Relaxed structures: Im-3m W(100) on P-1 HfZrO4(001) [baddeleyite (001)]

5 cells of W(100) on 2 of HfZrO4(001), with [012] along [1-10]; the film is strained by +4.0% and +2.5% in the plane and −2.2% along its normal. The learned potential PET-MAD placed the film on the substrate, for up to three pairs of terminations. DFT then relaxed up to 6 Å on each side of the interface, with the rest of the substrate held and the rest of the film rigid, and the same atoms of each slab alone.

The interface (Hf16O64W40Zr16), relaxed in r2SCAN+rVV10:
136
Lattice="-5.1058 5.1936 0 -5.1307 -5.1936 0 0 0 46.08" pbc="T T F"
O -7.01 -1.061 6.783
O -1.892 -1.061 6.783
O -4.662 -3.581 7.103
O -4.649 1.612 7.103
Hf -3.125 -2.327 7.707
Hf -3.113 2.866 7.707
Zr -5.858 0.219 7.911
Zr -0.74 0.219 7.911
O -4.362 -1.016 8.447
O -4.349 4.178 8.447
O -7.433 1.336 8.843
O -2.315 1.336 8.843
O -7.093 -1.351 9.365
O -1.974 -1.351 9.365
O -5.138 -4.221 9.882
O -5.126 0.973 9.882
Zr -8.574 -0.189 10.276
Zr -3.456 -0.189 10.276
Hf -6.318 -2.779 10.659
Hf -6.305 2.415 10.659
O -4.654 -1.647 11.023
O -4.642 3.546 11.023
O -7.881 1.329 11.609
O -2.763 1.329 11.609
O -7.433 -1.22 11.926
O -2.314 -1.22 11.926
O -5.581 -3.424 12.597
O -5.569 1.769 12.597
Hf -3.854 -2.354 12.874
Hf -3.841 2.839 12.874
Zr -6.75 0.25 13.302
Zr -1.632 0.25 13.302
O -5.022 -0.838 13.578
O -5.01 4.355 13.578
O -8.329 1.379 14.29
O -3.211 1.379 14.29
O -7.831 -1.323 14.506
O -2.713 -1.323 14.506
O -6.02 0.894 15.218
O -0.902 0.894 15.218
Zr -9.411 -0.194 15.493
Zr -4.292 -0.194 15.493
Hf -7.201 -2.783 15.921
Hf -7.189 2.41 15.921
O -5.474 -1.713 16.198
O -5.461 3.48 16.198
O -8.753 1.296 16.902
O -3.635 1.296 16.902
O -8.27 -1.251 17.118
O -3.152 -1.251 17.118
O -6.444 -3.435 17.821
O -6.431 1.758 17.821
Hf -4.716 -2.366 18.098
Hf -4.704 2.828 18.098
Zr -7.612 0.239 18.526
Zr -2.494 0.239 18.526
O -5.885 -0.85 18.802
O -5.872 4.344 18.802
O -4.086 -3.826 19.514
O -4.074 1.368 19.514
O -8.694 -1.334 19.73
O -3.575 -1.334 19.73
O -6.883 0.883 20.442
O -1.764 0.883 20.442
Zr -5.155 -0.206 20.717
Zr -5.142 4.988 20.717
Hf -2.945 -2.794 21.145
Hf -2.933 2.399 21.145
O -6.336 -1.725 21.422
O -6.324 3.469 21.422
O -4.482 -3.895 22.063
O -4.506 1.278 22.114
O -4.018 -1.254 22.364
O -4.028 3.933 22.366
O -7.245 1.728 22.999
O -2.177 1.641 23.067
Hf -5.612 -2.401 23.32
Hf -5.566 2.841 23.382
Zr -8.491 0.273 23.74
Zr -3.41 0.169 23.758
O -6.845 -0.96 24.04
O -1.849 -1.121 24.386
O -5.065 -3.954 24.489
O -4.748 1.426 24.7
O -4.509 -1.328 24.992
O -4.383 4.008 25.039
O -7.538 1.1 25.574
Zr -6.282 -0.476 26.005
Zr -0.618 0.166 26.136
Hf -2.965 -2.129 26.2
O -2.685 0.128 26.463
Hf -4.17 2.424 26.532
O -7.321 -2.146 26.593
O -4.603 -3.289 26.832
O -6.057 3.297 26.827
O -5.072 0.674 27.203
W -3.392 0.034 28.539
W -7.487 -1.918 28.64
W -4.469 -3.235 28.723
W -5.383 4.05 28.737
W -6.337 0.914 28.793
W -2.439 -2.112 30.063
W -5.435 -1.08 30.133
W -8.501 -0.028 30.145
W -1.358 0.989 30.066
W -4.357 2.066 30.119
W -4.425 -3.156 31.739
W -7.488 -2.117 31.721
W -3.376 -0.036 31.702
W -6.442 1.026 31.731
W -5.449 4.122 31.722
W -2.383 -2.109 33.217
W -5.444 -1.067 33.223
W -8.516 -0.025 33.226
W -1.346 1.007 33.212
W -4.412 2.05 33.224
W -4.424 -3.145 34.806
W -7.492 -2.106 34.806
W -3.393 -0.029 34.806
W -6.461 1.01 34.806
W -5.43 4.126 34.806
W -2.373 -2.105 36.304
W -5.442 -1.066 36.304
W -8.51 -0.028 36.304
W -1.342 1.011 36.304
W -4.411 2.05 36.304
W -4.422 -3.143 37.94
W -7.49 -2.105 37.94
W -3.391 -0.027 37.94
W -6.459 1.011 37.94
W -5.428 4.128 37.94
W -2.366 -2.106 39.249
W -5.435 -1.067 39.249
W -8.503 -0.028 39.249
W -1.335 1.01 39.249
W -4.404 2.049 39.249

The strained slab of Im-3m W(100) alone (W40), relaxed in r2SCAN+rVV10:
40
Lattice="-5.1058 5.1936 0 -5.1307 -5.1936 0 0 0 24" pbc="T T F"
W -4.556 -3.145 6.763
W -7.624 -2.107 6.763
W -3.524 -0.029 6.763
W -6.593 1.01 6.763
W -5.562 4.126 6.763
W -2.508 -2.105 8.065
W -5.577 -1.066 8.065
W -8.645 -0.028 8.065
W -1.477 1.011 8.065
W -4.545 2.05 8.065
W -4.559 -3.144 9.704
W -7.627 -2.106 9.704
W -3.527 -0.028 9.704
W -6.596 1.01 9.704
W -5.565 4.127 9.704
W -2.509 -2.106 11.193
W -5.577 -1.067 11.193
W -8.646 -0.028 11.193
W -1.478 1.01 11.193
W -4.546 2.049 11.193
W -4.559 -3.144 12.788
W -7.627 -2.105 12.788
W -3.528 -0.028 12.788
W -6.596 1.011 12.788
W -5.565 4.127 12.788
W -2.509 -2.104 14.286
W -5.577 -1.065 14.286
W -8.646 -0.027 14.286
W -1.478 1.012 14.286
W -4.546 2.051 14.286
W -4.557 -3.142 15.921
W -7.625 -2.104 15.921
W -3.526 -0.026 15.921
W -6.594 1.012 15.921
W -5.563 4.128 15.921
W -2.502 -2.105 17.23
W -5.57 -1.066 17.23
W -8.639 -0.028 17.23
W -1.47 1.011 17.23
W -4.539 2.05 17.23

The interface (Hf16O64W40Zr16), relaxed in r2SCAN+rVV10:
136
Lattice="-5.1058 5.1936 0 -5.1307 -5.1936 0 0 0 46.08" pbc="T T F"
O -7.438 -1.474 6.729
O -2.32 -1.474 6.729
O -5.143 -4.119 7.072
O -5.13 1.075 7.072
Zr -8.68 -0.184 7.626
Zr -3.561 -0.184 7.626
Hf -6.309 -2.714 7.907
Hf -6.297 2.479 7.907
O -4.774 -1.516 8.388
O -4.761 3.677 8.388
O -7.875 1.356 8.795
O -2.757 1.356 8.795
O -7.499 -1.195 9.3
O -2.381 -1.195 9.3
O -5.559 -3.468 9.836
O -5.547 1.725 9.836
Hf -3.865 -2.338 10.211
Hf -3.852 2.856 10.211
Zr -6.73 0.26 10.592
Zr -1.612 0.26 10.592
O -5.064 -0.885 10.956
O -5.051 4.308 10.956
O -8.319 1.36 11.552
O -3.2 1.36 11.552
O -7.856 -1.332 11.862
O -2.737 -1.332 11.862
O -6.02 0.894 12.548
O -0.902 0.894 12.548
Zr -9.411 -0.194 12.823
Zr -4.292 -0.194 12.823
Hf -7.201 -2.783 13.251
Hf -7.189 2.41 13.251
O -5.474 -1.713 13.528
O -5.461 3.48 13.528
O -8.753 1.296 14.231
O -3.635 1.296 14.231
O -8.27 -1.251 14.447
O -3.152 -1.251 14.447
O -6.444 -3.435 15.151
O -6.431 1.758 15.151
Hf -4.716 -2.366 15.428
Hf -4.704 2.828 15.428
Zr -7.612 0.239 15.856
Zr -2.494 0.239 15.856
O -5.885 -0.85 16.131
O -5.872 4.344 16.131
O -4.086 -3.826 16.843
O -4.074 1.368 16.843
O -8.694 -1.334 17.059
O -3.575 -1.334 17.059
O -6.883 0.883 17.771
O -1.764 0.883 17.771
Zr -5.155 -0.206 18.047
Zr -5.142 4.988 18.047
Hf -2.945 -2.794 18.475
Hf -2.933 2.399 18.475
O -6.336 -1.725 18.752
O -6.324 3.469 18.752
O -4.51 -3.909 19.455
O -4.497 1.284 19.455
O -4.014 -1.262 19.671
O -4.002 3.932 19.671
O -7.294 1.747 20.375
O -2.175 1.747 20.375
Hf -5.579 -2.377 20.652
Hf -5.566 2.817 20.652
Zr -8.475 0.228 21.08
Zr -3.357 0.228 21.08
O -6.747 -0.861 21.355
O -1.629 -0.861 21.355
O -4.914 1.361 22.03
O -4.94 -3.846 22.057
O -4.439 -1.347 22.33
O -4.44 3.859 22.304
O -2.609 0.896 22.984
O -7.69 0.952 22.954
Zr -0.932 -0.251 23.321
Zr -5.991 -0.184 23.259
Hf -3.836 -2.861 23.747
Hf -3.793 2.405 23.667
O -7.248 -1.604 24.017
O -2.212 -1.628 24.193
O -5.39 -3.965 24.617
O -5.297 1.279 24.573
O -4.897 -1.293 25.018
O -4.828 3.827 24.961
O -8.094 1.56 25.618
O -2.946 1.726 25.568
Hf -6.608 -2.174 25.906
Hf -6.345 2.527 25.921
Zr -3.672 -0.014 26.164
Zr -9.567 0.193 26.37
O -1.642 -0.626 26.587
O -7.885 -0.955 26.86
O -5.308 -3.222 27.011
O -5.459 1 27.156
W -1.467 -0.843 28.62
W -6.946 1.529 28.739
W -8.363 -1.56 28.774
W -4.383 0.334 28.848
W -5.295 -2.768 28.887
W -3.259 -1.739 30.237
W -9.374 0.366 30.175
W -2.256 1.417 30.182
W -6.325 -0.726 30.261
W -5.244 2.521 30.275
W -8.355 -1.689 31.846
W -1.197 -0.648 31.795
W -4.255 0.37 31.847
W -7.33 1.404 31.804
W -5.313 -2.77 31.862
W -3.252 -1.713 33.336
W -6.318 -0.661 33.34
W -9.385 0.378 33.328
W -2.225 1.409 33.334
W -5.286 2.459 33.34
W -5.301 -2.743 34.919
W -8.37 -1.704 34.919
W -1.202 -0.665 34.919
W -4.27 0.373 34.919
W -7.339 1.412 34.919
W -3.251 -1.703 36.417
W -6.32 -0.664 36.417
W -9.388 0.375 36.417
W -2.22 1.413 36.417
W -5.289 2.452 36.417
W -5.299 -2.741 38.053
W -8.368 -1.702 38.053
W -1.2 -0.664 38.053
W -4.268 0.375 38.053
W -7.337 1.414 38.053
W -3.244 -1.704 39.362
W -6.312 -0.665 39.362
W -9.381 0.374 39.362
W -2.213 1.412 39.362
W -5.281 2.451 39.362
